Relaxed point defects in Ag2HgSiTe3Se (Cm)

Each is one defect in a periodic cell, named by the atoms that it adds and removes. Nearby atoms may have rearranged, and its site needn't be the most stable one. Unless it was free, the lattice is the bulk crystal's, which may come from another functional.

One Se vacancy (Ag12Hg6Se5Si6Te18, charge -2), loosely relaxed in r2SCAN+rVV10:
47
Lattice="-8.8056 4.3507 6.0138 -4.5284 8.7014 -6.0828 -4.5284 -8.7014 -6.0828" pbc="T T T"
Si -6.998 4.259 -9.024
Hg -6.512 -0.091 -8.113
Se -8.883 4.326 -7.74
Te -9.556 0.08 -7.34
Ag -8.778 -2.292 -6.139
Ag -8.808 6.313 -6.053
Ag -13.324 2.038 -5.937
Ag -8.836 2.41 -5.926
Te -6.484 1.891 -4.612
Te -6.685 -6.746 -4.462
Te -11.084 -2.356 -4.472
Te -6.591 -1.961 -4.494
Te -6.622 6.775 -4.471
Te -15.642 2.095 -4.399
Te -11.09 6.283 -4.423
Te -15.606 6.535 -4.376
Te -11.141 2.581 -4.316
Hg -2.768 -0.024 -3.336
Hg -6.87 4.269 -3.186
Hg -7.074 -4.347 -3.089
Hg -11.483 0.076 -3.145
Si -2.434 4.361 -2.974
Hg -11.441 8.698 -3.031
Si -6.889 0.025 -2.92
Si -6.967 8.707 -2.819
Si -11.327 4.492 -2.532
Se -8.783 0.012 -1.675
Se -4.308 4.35 -1.668
Se -8.901 8.763 -1.609
Te -4.855 -0.02 -1.373
Te -13.757 0.103 -1.413
Te -9.017 4.389 -1.392
Te -13.775 8.438 -1.38
Te -9.295 -4.306 -1.331
Ag -13.104 5.582 -1.128
Ag -13.411 2.848 -0.636
Ag -13.13 10.901 -0.179
Ag -13.146 -2.314 -0.082
Ag -8.86 2.021 0.049
Ag -4.336 2.344 0.009
Ag -8.801 -1.906 0.128
Ag -8.81 6.735 0.092
Te -11.269 1.858 1.383
Te -11.27 6.781 1.364
Te -6.634 2.406 1.62
Si -6.825 4.379 3.211
Se -8.776 4.331 4.355

One Se vacancy (Ag12Hg6Se5Si6Te18, charge -1, atomic moments summing to 0.6 μB), loosely relaxed in r2SCAN+rVV10:
47
Lattice="-8.8056 4.3507 6.0138 -4.5284 8.7014 -6.0828 -4.5284 -8.7014 -6.0828" pbc="T T T"
Si -6.98 4.29 -8.98
Hg -6.574 -0.113 -8.301
Se -8.879 4.341 -7.725
Te -9.462 0.094 -7.326
Ag -8.801 -2.304 -6.108
Ag -13.3 2.043 -5.981
Ag -8.826 6.342 -6.049
Ag -8.832 2.451 -5.897
Te -6.483 1.869 -4.626
Te -6.666 -6.752 -4.476
Te -11.1 -2.368 -4.472
Te -6.582 -1.981 -4.512
Te -6.634 6.766 -4.459
Te -15.589 2.063 -4.41
Te -11.116 6.293 -4.406
Te -15.594 6.565 -4.361
Te -11.157 2.556 -4.328
Hg -2.749 -0.033 -3.309
Hg -6.939 4.244 -3.199
Hg -7.078 -4.367 -3.085
Hg -11.468 0.054 -3.122
Hg -11.455 8.733 -3.041
Si -6.873 -0.001 -2.932
Si -2.42 4.34 -2.929
Si -6.909 8.712 -2.825
Si -11.389 4.461 -2.576
Se -8.77 0.02 -1.692
Se -4.318 4.363 -1.67
Se -8.84 8.758 -1.622
Te -4.849 -0.011 -1.367
Te -13.732 0.105 -1.388
Te -9.101 4.383 -1.376
Te -13.747 8.451 -1.353
Te -9.287 -4.291 -1.33
Ag -13.218 5.59 -1.179
Ag -13.479 2.866 -0.656
Ag -13.138 -2.326 -0.07
Ag -13.144 10.921 -0.117
Ag -4.315 2.358 0.003
Ag -8.809 -1.891 0.124
Ag -8.845 2.014 0.059
Ag -8.813 6.736 0.087
Te -11.257 1.846 1.393
Te -11.254 6.789 1.387
Te -6.611 2.418 1.608
Si -6.82 4.375 3.219
Se -8.758 4.322 4.383

One Te vacancy (Ag12Hg6Se6Si6Te17, charge +2), relaxed in r2SCAN+rVV10:
47
Lattice="-8.8056 4.3507 6.0138 -4.5284 8.7014 -6.0828 -4.5284 -8.7014 -6.0828" pbc="T T T"
Si -7.046 4.378 -8.883
Se -9.015 4.34 -7.789
Ag -13.285 2.051 -6.121
Ag -8.773 6.297 -6.094
Ag -8.675 2.831 -5.785
Ag -8.646 -2.822 -5.748
Te -11.071 -2.354 -4.558
Te -15.616 1.916 -4.595
Te -11.088 2.34 -4.553
Te -6.544 1.883 -4.477
Te -11.105 6.335 -4.507
Te -15.69 6.796 -4.529
Te -6.637 -6.696 -4.429
Te -6.494 -1.954 -4.417
Te -6.585 6.717 -4.419
Hg -15.077 4.351 -3.415
Si -7.521 8.704 -3.308
Hg -11.811 8.7 -3.155
Hg -7.357 -4.264 -3.112
Hg -11.532 -0.021 -3.07
Hg -2.877 0.018 -3.09
Hg -7.195 4.238 -3.144
Si -11.256 4.329 -2.973
Si -6.942 -0.02 -2.825
Si -2.423 4.351 -2.85
Se -4.395 4.45 -1.752
Se -8.89 -0.05 -1.7
Se -8.995 8.721 -1.695
Se -13.087 4.328 -1.616
Te -13.748 0.023 -1.351
Te -9.445 -4.304 -1.317
Te -9.306 4.29 -1.349
Te -13.862 8.665 -1.283
Te -4.931 0.044 -1.23
Ag -13.209 -2.422 -0.187
Ag -13.165 11.125 -0.211
Ag -8.669 6.663 -0.132
Ag -8.647 1.915 -0.045
Ag -12.978 2.293 -0.011
Ag -4.263 2.519 -0.038
Ag -12.995 6.369 -0.017
Ag -8.806 -1.959 0.073
Te -6.537 2.364 1.603
Te -10.886 6.722 1.626
Te -10.894 1.997 1.676
Si -6.864 4.369 3.115
Se -8.825 4.361 4.214

One Te vacancy (Ag12Hg6Se6Si6Te17, charge -2), loosely relaxed in r2SCAN+rVV10:
47
Lattice="-8.8056 4.3507 6.0138 -4.5284 8.7014 -6.0828 -4.5284 -8.7014 -6.0828" pbc="T T T"
Si -6.939 -4.239 -9.048
Si -6.959 4.249 -9.021
Si -11.379 0.043 -8.767
Se -8.911 4.264 -7.838
Hg -8.669 -0.021 -7.52
Ag -8.774 6.274 -6.2
Ag -8.682 2.392 -6.08
Ag -8.652 -2.421 -6.026
Ag -13.545 2.028 -6.029
Te -11.096 2.367 -4.713
Te -11.068 -2.347 -4.642
Te -11.068 6.326 -4.579
Te -6.695 -6.802 -4.547
Te -6.48 -1.967 -4.483
Te -6.527 1.935 -4.508
Te -6.68 6.859 -4.525
Te -15.588 2.27 -4.227
Te -15.544 6.474 -4.246
Hg -6.97 4.424 -3.256
Hg -7.072 -4.422 -3.204
Hg -11.596 0.039 -3.234
Hg -2.595 0.005 -3.185
Si -11.226 4.328 -3.044
Si -6.848 -0.015 -2.901
Hg -11.427 8.63 -2.863
Se -13.178 4.301 -1.937
Se -8.789 -0.058 -1.752
Se -4.344 4.439 -1.746
Se -8.973 8.775 -1.706
Te -9.197 4.3 -1.494
Te -9.268 -4.282 -1.448
Te -13.73 -0.077 -1.422
Te -4.794 0.01 -1.373
Te -13.807 8.758 -1.347
Ag -13.087 6.276 -0.27
Ag -13.046 2.355 -0.24
Ag -8.738 6.714 -0.159
Ag -8.668 1.95 -0.093
Ag -4.308 2.443 -0.089
Ag -13.058 -2.397 0.05
Ag -13.055 11.12 0.004
Ag -8.903 -1.945 0.115
Te -10.983 1.908 1.51
Te -11.021 6.799 1.481
Te -6.55 2.357 1.579
Si -6.758 4.372 3.076
Se -8.659 4.385 4.297

One Ag vacancy (Ag11Hg6Se6Si6Te18, charge -1), relaxed in r2SCAN+rVV10:
47
Lattice="-8.8056 4.3507 6.0138 -4.5284 8.7014 -6.0828 -4.5284 -8.7014 -6.0828" pbc="T T T"
Hg -7.288 0.14 -9.306
Si -6.97 4.353 -8.978
Si -6.977 -4.303 -8.905
Se -8.876 4.372 -7.763
Te -9.391 -0.039 -7.418
Ag -13.219 2.013 -6.116
Ag -8.786 2.351 -6.132
Ag -8.794 6.356 -6.083
Ag -8.736 -2.392 -6.043
Te -6.427 -6.798 -4.537
Te -11.092 -2.386 -4.501
Te -6.553 -1.998 -4.454
Te -6.648 1.936 -4.468
Te -15.536 2.007 -4.501
Te -11.15 6.268 -4.541
Te -6.629 6.728 -4.458
Te -11.072 2.334 -4.449
Hg -7.218 -4.474 -3.23
Hg -11.585 8.692 -3.173
Hg -11.72 -0.035 -3.066
Hg -7.16 4.331 -3.099
Si -6.861 -0.037 -2.862
Hg -2.428 0.049 -2.917
Si -11.38 4.331 -2.901
Si -6.898 8.726 -2.898
Se -8.791 -0.039 -1.702
Se -13.307 4.303 -1.732
Se -4.394 4.348 -1.667
Se -8.835 8.733 -1.733
Te -9.319 -4.33 -1.388
Te -13.747 8.685 -1.39
Te -13.837 -0.241 -1.267
Te -4.804 0.037 -1.324
Te -9.348 4.354 -1.333
Ag -13.088 2.189 -0.186
Ag -13.151 6.296 -0.062
Ag -13.145 11.11 -0.133
Ag -8.678 1.951 -0.036
Ag -8.72 6.758 -0.039
Ag -8.903 -1.972 0.093
Ag -4.126 2.398 0.061
Te -11.336 -1.822 1.37
Te -10.977 2.017 1.586
Te -6.525 2.411 1.582
Te -11.025 6.796 1.57
Si -6.879 4.36 3.191
Se -8.675 4.567 4.518

One Hg vacancy (Ag12Hg5Se6Si6Te18, charge -2), loosely relaxed in r2SCAN+rVV10:
47
Lattice="-8.8056 4.3507 6.0138 -4.5284 8.7014 -6.0828 -4.5284 -8.7014 -6.0828" pbc="T T T"
Si -6.985 4.297 -8.984
Se -8.918 4.374 -7.785
Te -9.27 -0.001 -7.72
Ag -8.816 -2.222 -6.221
Ag -8.822 2.242 -6.245
Ag -8.819 6.328 -6.095
Ag -13.413 1.999 -5.927
Te -6.672 1.928 -4.551
Te -6.687 -6.768 -4.499
Te -11.046 -2.376 -4.496
Te -6.662 -1.945 -4.535
Te -11.048 2.377 -4.538
Te -11.126 6.312 -4.526
Te -6.687 6.821 -4.506
Te -15.554 2.182 -4.203
Te -15.552 6.542 -4.223
Hg -6.967 4.368 -3.151
Hg -7.103 -4.356 -3.123
Hg -11.629 0.019 -3.129
Hg -2.727 0.002 -3.149
Hg -11.516 8.668 -3
Si -6.932 -0.006 -2.919
Si -11.281 4.338 -2.921
Si -2.458 4.419 -2.898
Si -6.936 8.725 -2.805
Se -13.226 4.339 -1.825
Se -8.842 -0.036 -1.708
Se -4.382 4.335 -1.673
Se -8.899 8.756 -1.638
Te -4.908 -0.005 -1.356
Te -9.21 4.357 -1.4
Te -9.282 -4.349 -1.349
Te -13.782 -0.082 -1.344
Te -13.786 8.762 -1.33
Ag -13.137 2.368 -0.158
Ag -8.708 1.976 -0.06
Ag -13.136 6.308 -0.149
Ag -4.303 2.352 -0.017
Ag -8.691 6.722 -0.022
Ag -13.03 -2.402 0.058
Ag -8.924 -1.958 0.09
Ag -13.02 11.08 0.053
Te -11.023 1.941 1.537
Te -11.025 6.777 1.544
Te -6.58 2.387 1.619
Si -6.806 4.366 3.197
Se -8.716 4.35 4.391

One Hg vacancy (Ag12Hg5Se6Si6Te18, charge -1, atomic moments summing to 0.7 μB), loosely relaxed in r2SCAN+rVV10:
47
Lattice="-8.8056 4.3507 6.0138 -4.5284 8.7014 -6.0828 -4.5284 -8.7014 -6.0828" pbc="T T T"
Si -6.98 4.303 -8.97
Se -8.916 4.362 -7.776
Te -9.263 0.001 -7.737
Ag -8.817 -2.212 -6.219
Ag -8.823 2.24 -6.229
Ag -8.831 6.327 -6.096
Ag -13.417 2.005 -5.935
Te -6.677 -6.768 -4.503
Te -11.051 -2.38 -4.503
Te -6.653 -1.941 -4.538
Te -6.661 1.924 -4.547
Te -11.058 2.378 -4.542
Te -11.127 6.31 -4.527
Te -6.68 6.818 -4.504
Te -15.573 2.163 -4.22
Te -15.555 6.556 -4.229
Hg -2.753 0 -3.159
Hg -6.969 4.364 -3.151
Hg -7.104 -4.355 -3.136
Hg -11.62 0.012 -3.138
Hg -11.519 8.67 -3.019
Si -6.944 -0.01 -2.911
Si -11.262 4.338 -2.909
Si -2.455 4.411 -2.876
Si -6.952 8.728 -2.805
Se -13.228 4.34 -1.842
Se -8.857 -0.034 -1.705
Se -4.381 4.342 -1.658
Se -8.912 8.758 -1.637
Te -4.91 -0.007 -1.351
Te -9.199 4.355 -1.386
Te -9.269 -4.349 -1.343
Te -13.76 -0.069 -1.332
Te -13.767 8.75 -1.32
Ag -13.128 2.391 -0.156
Ag -8.71 1.972 -0.058
Ag -13.128 6.291 -0.149
Ag -13.025 -2.408 0.042
Ag -4.31 2.351 -0.009
Ag -8.698 6.728 -0.022
Ag -13.034 11.092 0.03
Ag -8.923 -1.958 0.086
Te -11.021 1.941 1.544
Te -6.581 2.386 1.619
Te -11.024 6.776 1.554
Si -6.793 4.365 3.204
Se -8.722 4.354 4.375

One Si vacancy (Ag12Hg6Se6Si5Te18, charge -4), relaxed in r2SCAN+rVV10:
47
Lattice="-8.8056 4.3507 6.0138 -4.5284 8.7014 -6.0828 -4.5284 -8.7014 -6.0828" pbc="T T T"
Si -7.07 4.357 -8.954
Hg -6.778 -0.013 -8.663
Se -8.922 4.34 -7.628
Te -9.344 -0.055 -7.493
Ag -8.765 -2.381 -6.064
Ag -13.047 1.816 -6.107
Ag -9.052 2.241 -5.955
Ag -9.064 6.407 -5.934
Te -15.506 1.983 -4.53
Te -6.694 2.003 -4.487
Te -15.554 6.735 -4.477
Te -6.681 6.7 -4.517
Te -6.623 -6.71 -4.43
Te -11.058 -2.377 -4.446
Te -6.628 -2.005 -4.393
Te -11.197 2.63 -4.34
Te -11.18 6.178 -4.258
Hg -11.674 8.679 -3.457
Hg -11.573 0.159 -3.416
Hg -2.726 0.029 -3.341
Hg -7.039 -4.363 -2.866
Si -6.879 0.045 -2.892
Hg -7.19 4.334 -2.892
Si -2.457 4.371 -2.919
Si -6.864 8.646 -2.924
Si -11.297 -4.313 -2.842
Se -13.197 4.36 -1.759
Se -8.786 8.642 -1.776
Se -8.774 0.017 -1.696
Se -4.376 4.343 -1.701
Te -13.751 -0.047 -1.472
Te -9.47 4.373 -1.455
Te -13.802 8.738 -1.467
Te -4.784 0.003 -1.411
Te -9.334 -4.374 -1.212
Ag -13.253 2.399 -0.164
Ag -13.134 -2.37 -0.062
Ag -8.673 2.148 -0.141
Ag -13.249 6.301 -0.131
Ag -8.62 6.574 -0.128
Ag -8.566 -1.918 0.042
Ag -4.245 2.346 -0.006
Ag -13.154 11.046 -0.037
Te -11.014 6.817 1.426
Te -11.057 1.916 1.46
Te -6.547 2.484 1.595
Se -8.737 4.339 4.335

One Si vacancy (Ag12Hg6Se6Si5Te18, charge -2), loosely relaxed in r2SCAN+rVV10:
47
Lattice="-8.8056 4.3507 6.0138 -4.5284 8.7014 -6.0828 -4.5284 -8.7014 -6.0828" pbc="T T T"
Si -7.034 4.341 -9.012
Hg -6.827 -0.008 -8.694
Se -8.906 4.34 -7.745
Te -9.344 -0.004 -7.421
Ag -8.827 -2.345 -6.006
Ag -13.095 1.904 -6.046
Ag -8.896 2.341 -6.008
Ag -8.93 6.341 -6.036
Te -15.562 1.969 -4.532
Te -6.64 2.005 -4.453
Te -15.538 6.721 -4.528
Te -6.657 6.726 -4.473
Te -6.613 -6.711 -4.44
Te -11.118 -2.379 -4.414
Te -6.631 -1.976 -4.407
Te -11.097 2.597 -4.4
Te -11.093 6.109 -4.384
Hg -2.787 0.007 -3.298
Hg -11.658 0.171 -3.318
Hg -11.718 8.538 -3.349
Hg -7.14 -4.363 -2.984
Si -6.89 0.039 -2.862
Hg -7.071 4.373 -2.858
Si -2.483 4.366 -2.903
Si -6.865 8.686 -2.88
Si -11.339 -4.347 -2.811
Se -13.145 4.339 -2.043
Se -8.8 0.038 -1.68
Se -8.781 8.682 -1.7
Se -4.369 4.368 -1.63
Te -9.38 4.351 -1.468
Te -13.777 0.053 -1.412
Te -13.801 8.629 -1.423
Te -4.818 0.009 -1.343
Te -9.332 -4.347 -1.222
Ag -13.275 2.616 -0.186
Ag -13.27 6.079 -0.194
Ag -13.137 -2.326 -0.108
Ag -8.634 2.146 -0.1
Ag -8.662 6.578 -0.119
Ag -13.183 10.997 -0.095
Ag -8.543 -1.894 0.034
Ag -4.282 2.361 0.043
Te -11.05 1.936 1.44
Te -11.054 6.791 1.443
Te -6.56 2.39 1.672
Se -8.779 4.337 4.362

One Si vacancy (Ag12Hg6Se6Si5Te18, charge -3, atomic moments summing to 0.7 μB), loosely relaxed in r2SCAN+rVV10:
47
Lattice="-8.8056 4.3507 6.0138 -4.5284 8.7014 -6.0828 -4.5284 -8.7014 -6.0828" pbc="T T T"
Si -7.065 4.352 -8.985
Hg -6.809 -0.008 -8.676
Se -8.922 4.349 -7.679
Te -9.348 -0.031 -7.451
Ag -13.09 1.874 -6.069
Ag -8.798 -2.371 -6.035
Ag -8.923 2.29 -5.994
Ag -8.993 6.378 -5.964
Te -15.541 1.978 -4.531
Te -6.643 2.004 -4.462
Te -15.548 6.732 -4.501
Te -6.657 6.716 -4.49
Te -6.615 -6.707 -4.431
Te -11.091 -2.361 -4.431
Te -6.633 -1.989 -4.402
Te -11.118 2.593 -4.398
Te -11.13 6.149 -4.309
Hg -11.731 8.618 -3.411
Hg -2.763 0.025 -3.309
Hg -11.624 0.175 -3.323
Hg -7.077 -4.358 -2.915
Si -6.888 0.039 -2.877
Hg -7.106 4.36 -2.863
Si -2.47 4.362 -2.921
Si -6.866 8.671 -2.9
Si -11.319 -4.325 -2.841
Se -13.172 4.332 -1.915
Se -8.792 0.019 -1.689
Se -4.364 4.347 -1.662
Se -8.784 8.674 -1.738
Te -9.417 4.358 -1.474
Te -13.775 -0.007 -1.437
Te -4.808 0.002 -1.373
Te -13.82 8.684 -1.443
Te -9.337 -4.355 -1.226
Ag -13.269 2.5 -0.172
Ag -13.242 6.186 -0.179
Ag -13.136 -2.363 -0.081
Ag -8.68 2.138 -0.122
Ag -8.633 6.578 -0.141
Ag -13.167 11.025 -0.082
Ag -8.544 -1.909 0.042
Ag -4.261 2.345 0.03
Te -11.028 6.798 1.426
Te -11.066 1.931 1.458
Te -6.564 2.439 1.622
Se -8.76 4.338 4.337

One Si vacancy (Ag12Hg6Se6Si5Te18, charge -1, atomic moments summing to 0.7 μB), loosely relaxed in r2SCAN+rVV10:
47
Lattice="-8.8056 4.3507 6.0138 -4.5284 8.7014 -6.0828 -4.5284 -8.7014 -6.0828" pbc="T T T"
Si -7.028 4.35 -8.998
Hg -6.813 0.011 -8.736
Se -8.908 4.352 -7.731
Te -9.322 -0.009 -7.432
Ag -8.827 -2.349 -6.019
Ag -13.104 1.941 -6.007
Ag -8.89 2.331 -6.028
Ag -8.956 6.341 -6.012
Te -6.599 -6.712 -4.453
Te -11.146 -2.415 -4.485
Te -15.581 1.983 -4.549
Te -6.64 1.991 -4.456
Te -15.526 6.741 -4.527
Te -6.628 -1.983 -4.433
Te -11.052 2.538 -4.357
Te -6.682 6.716 -4.445
Te -11.059 6.148 -4.273
Hg -2.788 0.003 -3.261
Hg -11.685 0.098 -3.346
Hg -11.724 8.599 -3.314
Hg -7.113 -4.369 -2.993
Si -6.885 0.013 -2.87
Si -2.493 4.365 -2.936
Si -6.857 8.701 -2.873
Si -11.332 -4.341 -2.811
Hg -7.014 4.34 -2.838
Se -13.127 4.342 -2.088
Se -8.793 -0.007 -1.678
Se -8.77 8.726 -1.688
Se -4.364 4.353 -1.631
Te -9.366 4.305 -1.46
Te -13.793 0.063 -1.438
Te -13.808 8.658 -1.396
Te -4.833 -0.001 -1.329
Te -9.308 -4.32 -1.23
Ag -13.282 2.612 -0.219
Ag -13.307 6.087 -0.246
Ag -8.721 6.603 -0.166
Ag -13.123 -2.306 -0.101
Ag -8.657 2.078 -0.078
Ag -13.225 11.047 -0.078
Ag -4.269 2.35 0.043
Ag -8.493 -1.882 0.097
Te -11.075 1.951 1.442
Te -11.09 6.767 1.43
Te -6.558 2.399 1.655
Se -8.775 4.366 4.357

One interstitial Se atom (Ag12Hg6Se7Si6Te18, charge -2), loosely relaxed in r2SCAN+rVV10:
49
Lattice="-8.8056 4.3507 6.0138 -4.5284 8.7014 -6.0828 -4.5284 -8.7014 -6.0828" pbc="T T T"
Hg -7.219 0.122 -9.176
Si -6.938 -4.29 -9.002
Si -6.906 4.434 -8.965
Se -8.833 4.477 -7.783
Te -9.374 0.171 -7.384
Ag -8.717 -2.344 -6.327
Ag -13.361 2.099 -6.247
Ag -8.896 2.601 -6.013
Ag -8.381 5.824 -5.496
Te -6.59 -6.954 -4.691
Te -11.035 -2.307 -4.732
Te -15.611 2.057 -4.573
Te -15.477 6.823 -4.561
Te -6.735 -1.926 -4.536
Te -11.269 2.444 -4.502
Te -11.038 6.288 -4.517
Te -6.755 1.945 -4.43
Te -6.286 6.34 -3.681
Hg -6.768 -4.542 -3.358
Hg -11.505 8.823 -3.334
Si -10.973 -4.252 -3.098
Hg -11.596 -0.052 -3.147
Hg -7.827 4.069 -3.039
Si -7.222 -0.036 -2.902
Si -11.578 4.381 -2.885
Si -6.868 8.647 -2.856
Hg -2.484 0.44 -2.484
Se -9.194 0.105 -1.763
Se -13.492 4.323 -1.681
Se -4.309 4.257 -1.75
Se -8.841 8.727 -1.744
Te -8.965 -4.229 -1.559
Te -13.612 8.622 -1.48
Te -13.757 0.069 -1.392
Te -5.449 -0.29 -1.254
Te -9.778 4.236 -1.11
Ag -4.127 2.02 -0.482
Se -2.286 -0.965 -0.357
Ag -13.001 -2.341 -0.214
Ag -8.74 6.657 -0.206
Ag -13.173 11.034 -0.231
Ag -8.653 -1.877 -0.105
Ag -13.208 6.305 0.025
Ag -13.096 2.407 0.108
Ag -8.66 1.787 0.184
Te -6.298 2.462 1.381
Te -10.98 6.751 1.563
Te -10.94 2.118 1.718
Se -8.285 4.393 4.196

One interstitial Se atom (Ag12Hg6Se7Si6Te18, charge -1, atomic moments summing to 0.7 μB), relaxed in r2SCAN+rVV10:
49
Lattice="-8.8056 4.3507 6.0138 -4.5284 8.7014 -6.0828 -4.5284 -8.7014 -6.0828" pbc="T T T"
Hg -7.218 0.095 -9.194
Si -6.943 4.432 -8.96
Se -8.89 4.486 -7.808
Te -9.381 0.194 -7.389
Ag -8.751 -2.299 -6.338
Ag -13.317 2.087 -6.246
Ag -8.897 2.642 -5.988
Ag -4.572 6.86 -5.873
Ag -8.349 5.688 -5.482
Te -11.023 -2.349 -4.671
Te -6.614 -6.884 -4.639
Te -6.716 -1.999 -4.56
Te -6.619 1.834 -4.634
Te -15.572 2.01 -4.579
Te -15.454 6.83 -4.557
Te -11.237 2.435 -4.494
Te -10.993 6.338 -4.506
Te -6.313 6.332 -3.629
Hg -6.9 -4.515 -3.272
Hg -7.881 3.841 -3.275
Hg -11.56 8.83 -3.266
Hg -11.519 -0.068 -3.118
Si -11.067 -4.281 -3.014
Si -7.096 -0.051 -2.996
Si -11.518 4.405 -2.914
Si -2.394 4.371 -2.904
Si -6.883 8.683 -2.856
Hg -2.588 0.183 -2.675
Se -9.035 0.123 -1.804
Se -4.306 4.281 -1.757
Se -13.427 4.39 -1.716
Se -8.84 8.73 -1.722
Te -9.064 -4.213 -1.469
Te -13.713 0.04 -1.408
Te -13.68 8.818 -1.427
Te -5.387 -0.235 -1.224
Te -9.617 4.267 -1.222
Ag -4.14 2.094 -0.411
Se -2.457 -0.966 -0.331
Ag -13.021 6.459 -0.164
Ag -8.711 6.661 -0.161
Ag -13.026 -2.374 -0.144
Ag -8.607 -1.818 -0.089
Ag -13.137 2.419 -0.008
Ag -8.647 1.842 0.153
Te -6.318 2.458 1.445
Te -10.991 2.079 1.624
Te -10.954 6.683 1.602
Se -8.409 4.341 4.269

One interstitial Te atom (Ag12Hg6Se6Si6Te19, charge -2), loosely relaxed in r2SCAN+rVV10:
49
Lattice="-8.8056 4.3507 6.0138 -4.5284 8.7014 -6.0828 -4.5284 -8.7014 -6.0828" pbc="T T T"
Hg -7.312 0.251 -9.046
Si -6.983 4.304 -8.853
Se -8.933 4.197 -7.693
Te -9.471 -0.031 -7.363
Ag -13.228 1.827 -6.367
Ag -8.926 -2.603 -6.23
Ag -8.519 2.277 -5.919
Ag -8.74 5.949 -5.779
Ag -4.394 0.998 -5.364
Te -11.118 2.456 -4.745
Te -6.447 6.845 -4.669
Te -6.492 -6.615 -4.593
Te -11.224 -2.474 -4.63
Te -6.779 -1.847 -4.578
Te -15.596 6.817 -4.565
Te -15.352 2.308 -4.473
Te -11.162 6.267 -4.408
Te -6.524 2.13 -4.086
Hg -11.154 0.035 -3.404
Hg -6.979 -4.241 -3.185
Si -15.226 0.211 -3.063
Hg -11.785 8.758 -3.138
Si -6.762 8.754 -3.115
Si -11.57 4.229 -2.921
Si -7.003 0.024 -2.845
Hg -3.251 0.974 -2.214
Hg -6.503 5.067 -2.093
Se -8.766 8.697 -2.107
Se -3.761 4.096 -1.806
Se -8.952 -0.11 -1.696
Te -9.426 4.091 -1.679
Se -13.493 4.269 -1.748
Te -9.215 -4.4 -1.489
Te -13.258 0.018 -1.53
Te -13.819 8.295 -1.264
Te -5.321 -0.313 -0.969
Ag -8.571 6.519 -0.667
Ag -13.106 -2.439 -0.292
Ag -12.9 10.609 -0.134
Ag -8.734 -2.106 -0.002
Ag -9.004 1.901 0
Ag -13.167 2.333 0.037
Ag -4.319 2.234 0.128
Te -10.81 7.744 0.81
Te -6.695 2.389 1.481
Te -10.593 5.042 1.597
Te -11.095 1.963 1.799
Si -6.777 4.321 3.151
Se -8.56 4.077 4.463

One interstitial Ag atom (Ag13Hg6Se6Si6Te18, charge +1), relaxed in r2SCAN+rVV10:
49
Lattice="-8.8056 4.3507 6.0138 -4.5284 8.7014 -6.0828 -4.5284 -8.7014 -6.0828" pbc="T T T"
Hg -7.297 0.025 -9.216
Si -6.995 4.356 -8.95
Se -8.925 4.375 -7.791
Te -9.401 0.007 -7.398
Ag -8.73 -2.373 -6.137
Ag -13.138 1.896 -6.108
Ag -8.742 2.392 -6.146
Ag -8.693 6.315 -6.095
Te -6.594 -6.746 -4.489
Te -6.645 -1.947 -4.459
Te -15.459 1.984 -4.518
Te -6.656 1.957 -4.467
Te -11.013 2.39 -4.49
Te -10.996 6.335 -4.482
Te -15.47 6.76 -4.528
Te -6.563 6.781 -4.496
Te -10.976 -2.363 -4.443
Hg -3.049 0.046 -3.255
Hg -7.048 -4.364 -3.114
Hg -11.624 0.041 -3.091
Hg -7.027 4.39 -3.149
Hg -11.63 8.683 -3.107
Si -6.994 0.007 -2.874
Si -11.362 4.357 -2.938
Si -2.478 4.385 -2.868
Si -6.887 8.711 -2.881
Si -11.137 -4.349 -2.839
Se -13.303 4.349 -1.81
Se -8.895 0.029 -1.663
Se -4.404 4.339 -1.698
Se -8.809 8.649 -1.701
Te -13.808 -0.031 -1.353
Te -9.274 4.322 -1.422
Te -13.799 8.71 -1.352
Te -9.149 -4.37 -1.269
Te -4.982 -0.031 -1.295
Ag -13.082 -2.383 -0.059
Ag -4.159 2.325 -0.094
Ag -13.193 2.387 -0.141
Ag -13.201 6.279 -0.108
Ag -13.064 11.064 -0.073
Ag -8.61 -1.949 -0.016
Ag -8.582 1.997 0.013
Ag -8.593 6.656 -0.046
Te -11.05 1.966 1.507
Te -11.044 6.797 1.489
Te -6.401 2.372 1.64
Ag -9.111 4.356 1.609
Se -8.598 4.345 4.327

One interstitial Hg atom (Ag12Hg7Se6Si6Te18, charge +2), loosely relaxed in r2SCAN+rVV10:
49
Lattice="-8.8056 4.3507 6.0138 -4.5284 8.7014 -6.0828 -4.5284 -8.7014 -6.0828" pbc="T T T"
Hg -7.539 0.012 -9.321
Se -8.911 4.458 -7.91
Te -9.529 0.03 -7.426
Ag -8.775 2.437 -6.339
Ag -8.693 6.422 -6.262
Ag -8.636 -2.325 -6.172
Ag -13.158 1.965 -6.055
Ag -4.371 2.3 -5.786
Te -15.746 1.922 -4.763
Te -6.612 -6.664 -4.564
Te -6.515 -1.838 -4.569
Te -15.6 6.795 -4.587
Te -10.921 -2.233 -4.544
Te -6.772 2.012 -4.531
Te -10.937 2.503 -4.467
Te -6.644 6.84 -4.544
Te -10.846 6.491 -4.445
Ag -13.704 3.375 -3.718
Hg -7.04 -4.23 -3.309
Hg -2.801 0.047 -3.194
Hg -6.902 4.442 -3.158
Hg -11.529 0.061 -3.1
Hg -11.54 8.912 -3.1
Si -11.332 -4.199 -3.015
Si -6.971 8.798 -2.97
Si -2.432 -4.239 -2.946
Si -6.897 0.046 -2.922
Si -2.425 4.402 -2.923
Si -11.067 4.497 -2.849
Se -4.352 4.428 -1.758
Se -8.801 -0.074 -1.684
Se -8.868 8.787 -1.739
Se -12.966 4.708 -1.624
Te -9.23 -4.439 -1.52
Te -4.885 0.119 -1.37
Te -13.756 0.249 -1.422
Te -13.765 8.785 -1.43
Te -9.03 4.434 -1.349
Ag -13.347 11.288 -0.356
Ag -13.171 -2.172 -0.227
Ag -8.587 1.975 -0.148
Ag -4.219 2.473 -0.081
Ag -12.994 2.592 -0.124
Ag -8.556 6.835 -0.061
Hg -8.596 -2.202 0.05
Te -10.87 2.047 1.489
Te -6.494 2.529 1.52
Te -10.849 6.791 1.558
Se -8.754 4.589 4.166
